Relaxed surfaces of Ni3GeTe2 (P63/mmc)

Miller indices refer to the conventional cell with roughly a = 3.9 Å, c = 15.9 Å. A slab's termination, or an adsorbate's site, needn't be the most stable one. Unless it was free, the lattice is the bulk crystal's, which may come from another functional.

A (0001) slab (2 Ge, 6 Ni and 4 Te atoms), relaxed in RPBE:
12
Lattice="3.9025 0 0 -1.9513 3.3797 0 0 0 27.7544" pbc="T T F"
Te 0 2.253 5.809
Ni 0 0 7.086
Ge 1.951 1.127 8.478
Ni 0 2.253 8.476
Ni 0 0 9.866
Te 0 2.253 11.145
Te 1.951 1.127 16.61
Ni 0 0 17.888
Ni 1.951 1.127 19.279
Ge 0 2.253 19.277
Ni 0 0 20.668
Te 1.951 1.127 21.946

A (0001) slab with O added as an adsorbate (6 Ge, 18 Ni, 1 O and 12 Te atoms), relaxed in RPBE with the first 24 atoms held:
37
Lattice="0 6.7594 0 -5.8538 3.3797 0 0 0 27.7544" pbc="T T F"
Te -3.903 2.253 4.559
Te 0 2.253 4.559
Te -1.951 5.633 4.559
Ni 0 0 5.836
Ni -1.951 3.38 5.836
Ni -3.903 6.759 5.836
Ge -1.951 1.127 7.228
Ni -3.903 2.253 7.226
Ni 0 2.253 7.226
Ge -3.903 4.506 7.228
Ge 0 4.506 7.228
Ni -1.951 5.633 7.226
Ni 0 0 8.616
Ni -1.951 3.38 8.616
Ni -3.903 6.759 8.616
Te -3.903 2.253 9.895
Te 0 2.253 9.895
Te -1.951 5.633 9.895
Te -1.951 1.127 15.36
Te -3.903 4.506 15.36
Te 0 4.506 15.36
Ni 0 0 16.638
Ni -1.951 3.38 16.638
Ni -3.903 6.759 16.638
Ge -1.969 5.623 17.919
Ni -3.925 4.494 18.029
Ni -0.011 4.51 17.989
Ni -1.954 7.875 17.989
Ge -0.009 2.243 18.089
Ge -3.915 9.01 18.089
Ni -1.982 3.352 19.365
Ni -3.942 6.747 19.365
Ni -0.22 6.633 19.519
Te -0.041 4.339 20.702
Te -2.116 7.934 20.702
Te -3.463 4.76 20.861
O -5.131 3.797 21.142

A (0001) slab with O added as an adsorbate (6 Ge, 18 Ni, 1 O and 12 Te atoms), relaxed in RPBE with the first 24 atoms held:
37
Lattice="0 6.7594 0 -5.8538 3.3797 0 0 0 27.7544" pbc="T T F"
Te -3.903 2.253 4.559
Te 0 2.253 4.559
Te -1.951 5.633 4.559
Ni 0 0 5.836
Ni -1.951 3.38 5.836
Ni -3.903 6.759 5.836
Ge -1.951 1.127 7.228
Ni -3.903 2.253 7.226
Ni 0 2.253 7.226
Ge -3.903 4.506 7.228
Ge 0 4.506 7.228
Ni -1.951 5.633 7.226
Ni 0 0 8.616
Ni -1.951 3.38 8.616
Ni -3.903 6.759 8.616
Te -3.903 2.253 9.895
Te 0 2.253 9.895
Te -1.951 5.633 9.895
Te -1.951 1.127 15.36
Te -3.903 4.506 15.36
Te 0 4.506 15.36
Ni 0 0 16.638
Ni -1.951 3.38 16.638
Ni -3.903 6.759 16.638
Ni -1.894 1.093 17.946
Ge -3.896 2.249 17.884
Ni -3.93 4.547 17.952
Ni -0.049 4.51 17.952
Ge -1.98 5.601 18.427
Ge -5.841 5.673 18.427
Ni -5.754 3.322 19.416
Ni -2.126 3.269 19.388
Ni -3.894 6.966 19.388
Te -1.874 1.082 20.722
Te -3.88 4.162 20.976
Te -5.545 8.038 20.976
O -4.314 2.491 22.135

A (0001) slab with O added as an adsorbate (6 Ge, 18 Ni, 1 O and 12 Te atoms), relaxed in RPBE with the first 24 atoms held:
37
Lattice="0 6.7594 0 -5.8538 3.3797 0 0 0 27.7544" pbc="T T F"
Te -3.903 2.253 4.559
Te 0 2.253 4.559
Te -1.951 5.633 4.559
Ni 0 0 5.836
Ni -1.951 3.38 5.836
Ni -3.903 6.759 5.836
Ge -1.951 1.127 7.228
Ni -3.903 2.253 7.226
Ni 0 2.253 7.226
Ge -3.903 4.506 7.228
Ge 0 4.506 7.228
Ni -1.951 5.633 7.226
Ni 0 0 8.616
Ni -1.951 3.38 8.616
Ni -3.903 6.759 8.616
Te -3.903 2.253 9.895
Te 0 2.253 9.895
Te -1.951 5.633 9.895
Te -1.951 1.127 15.36
Te -3.903 4.506 15.36
Te 0 4.506 15.36
Ni 0 0 16.638
Ni -1.951 3.38 16.638
Ni -3.903 6.759 16.638
Ni -0.016 4.497 17.92
Ni -3.926 4.554 17.974
Ni -1.921 7.842 17.974
Ge -3.905 9.011 17.951
Ge -0.017 2.289 18.384
Ge -1.929 5.6 18.384
Ni -2.109 3.289 19.327
Ni -3.932 6.865 19.442
Ni -5.777 10.061 19.442
Te -1.923 1.174 20.741
Te -3.848 4.507 20.741
Te -5.451 8.119 21.124
O -4.078 8.911 22.207

A (0001) slab (6 Ge, 18 Ni and 12 Te atoms), relaxed in RPBE with the first 24 atoms held:
36
Lattice="0 6.7594 0 -5.8538 3.3797 0 0 0 27.7544" pbc="T T F"
Te -3.903 2.253 4.559
Te 0 2.253 4.559
Te -1.951 5.633 4.559
Ni 0 0 5.836
Ni -1.951 3.38 5.836
Ni -3.903 6.759 5.836
Ge -1.951 1.127 7.228
Ni -3.903 2.253 7.226
Ni 0 2.253 7.226
Ge -3.903 4.506 7.228
Ge 0 4.506 7.228
Ni -1.951 5.633 7.226
Ni 0 0 8.616
Ni -1.951 3.38 8.616
Ni -3.903 6.759 8.616
Te -3.903 2.253 9.895
Te 0 2.253 9.895
Te -1.951 5.633 9.895
Te -1.951 1.127 15.36
Te -3.903 4.506 15.36
Te 0 4.506 15.36
Ni 0 0 16.638
Ni -1.951 3.38 16.638
Ni -3.903 6.759 16.638
Ge -0.001 2.252 18.031
Ni -3.904 4.506 18.024
Ni -0.002 4.505 18.022
Ge -1.952 5.632 18.016
Ni -1.953 7.885 18.022
Ge -3.905 9.012 18.031
Ni -1.953 3.377 19.411
Ni -3.906 6.759 19.411
Ni -0.003 6.758 19.413
Te -3.901 4.507 20.687
Te -0.004 4.505 20.687
Te -1.955 7.883 20.687

A (0001) slab with O2H added as an adsorbate (6 Ge, 1 H, 18 Ni, 2 O and 12 Te atoms), relaxed in RPBE with the first 24 atoms held:
39
Lattice="0 6.7594 0 -5.8538 3.3797 0 0 0 27.7544" pbc="T T F"
Te -3.903 2.253 4.559
Te 0 2.253 4.559
Te -1.951 5.633 4.559
Ni 0 0 5.836
Ni -1.951 3.38 5.836
Ni -3.903 6.759 5.836
Ge -1.951 1.127 7.228
Ni -3.903 2.253 7.226
Ni 0 2.253 7.226
Ge -3.903 4.506 7.228
Ge 0 4.506 7.228
Ni -1.951 5.633 7.226
Ni 0 0 8.616
Ni -1.951 3.38 8.616
Ni -3.903 6.759 8.616
Te -3.903 2.253 9.895
Te 0 2.253 9.895
Te -1.951 5.633 9.895
Te -1.951 1.127 15.36
Te -3.903 4.506 15.36
Te 0 4.506 15.36
Ni 0 0 16.638
Ni -1.951 3.38 16.638
Ni -3.903 6.759 16.638
Ge -3.9 9.005 17.95
Ni -1.912 1.13 17.995
Ni -3.904 4.505 17.974
Ni -0.037 4.519 17.997
Ge -5.827 5.641 18.188
Ge -1.981 5.635 18.219
Ni -3.91 6.858 19.331
Ni -5.78 3.361 19.45
Ni -2.02 3.356 19.43
Te -5.846 7.826 20.69
Te -1.968 7.835 20.681
Te -3.901 4.372 20.849
O -4.19 2.861 22.47
O -3.305 3.159 23.596
H -3.923 3.623 24.194

A (0001) slab with O2H added as an adsorbate (6 Ge, 1 H, 18 Ni, 2 O and 12 Te atoms), relaxed in RPBE with the first 24 atoms held:
39
Lattice="0 6.7594 0 -5.8538 3.3797 0 0 0 27.7544" pbc="T T F"
Te -3.903 2.253 4.559
Te 0 2.253 4.559
Te -1.951 5.633 4.559
Ni 0 0 5.836
Ni -1.951 3.38 5.836
Ni -3.903 6.759 5.836
Ge -1.951 1.127 7.228
Ni -3.903 2.253 7.226
Ni 0 2.253 7.226
Ge -3.903 4.506 7.228
Ge 0 4.506 7.228
Ni -1.951 5.633 7.226
Ni 0 0 8.616
Ni -1.951 3.38 8.616
Ni -3.903 6.759 8.616
Te -3.903 2.253 9.895
Te 0 2.253 9.895
Te -1.951 5.633 9.895
Te -1.951 1.127 15.36
Te -3.903 4.506 15.36
Te 0 4.506 15.36
Ni 0 0 16.638
Ni -1.951 3.38 16.638
Ni -3.903 6.759 16.638
Ge -3.904 9.004 17.945
Ni -1.912 1.138 17.996
Ni -3.9 4.505 17.967
Ni -0.04 4.51 17.991
Ge -5.822 5.635 18.229
Ge -1.978 5.641 18.205
Ni -3.898 6.864 19.33
Ni -5.775 3.356 19.435
Ni -2.027 3.359 19.445
Te -5.843 7.829 20.684
Te -1.955 7.827 20.689
Te -3.894 4.354 20.869
O -3.715 2.844 22.493
O -4.007 3.481 23.772
H -4.905 3.139 23.957
